Relaxed crystal structures

BiSc6S4 (Cmcm), relaxed in r2SCAN:
{"group": "Cmcm", "cell": {"a": 3.808, "b": 12.109, "c": 18.783}, "sites": [["Bi", "4c", 0, 0.1655, 0.25], ["Sc", "4a", 0, 0, 0], ["Sc", "4c", 0, 0.8523, 0.25], ["Sc", "8f", 0, 0.274, 0.0825], ["Sc", "8f", 0, 0.4644, 0.6578], ["S", "8f", 0, 0.0942, 0.6218], ["S", "8f", 0, 0.3625, 0.5414]]}

Y6SnS4 (Cmcm), relaxed in r2SCAN:
{"group": "Cmcm", "cell": {"a": 4.033, "b": 12.927, "c": 19.87}, "sites": [["Y", "4a", 0, 0, 0], ["Y", "4c", 0, 0.1604, 0.25], ["Y", "8f", 0, 0.2691, 0.5847], ["Y", "8f", 0, 0.4601, 0.1603], ["Sn", "4c", 0, 0.8371, 0.25], ["S", "8f", 0, 0.0953, 0.1218], ["S", "8f", 0, 0.363, 0.0395]]}

TlY6S4 (Cmcm), relaxed in r2SCAN:
{"group": "Cmcm", "cell": {"a": 3.949, "b": 13.087, "c": 20.082}, "sites": [["Tl", "4c", 0, 0.1638, 0.25], ["Y", "4a", 0, 0, 0], ["Y", "4c", 0, 0.8451, 0.25], ["Y", "8f", 0, 0.2709, 0.0839], ["Y", "8f", 0, 0.4603, 0.659], ["S", "8f", 0, 0.0939, 0.6212], ["S", "8f", 0, 0.3625, 0.5395]]}
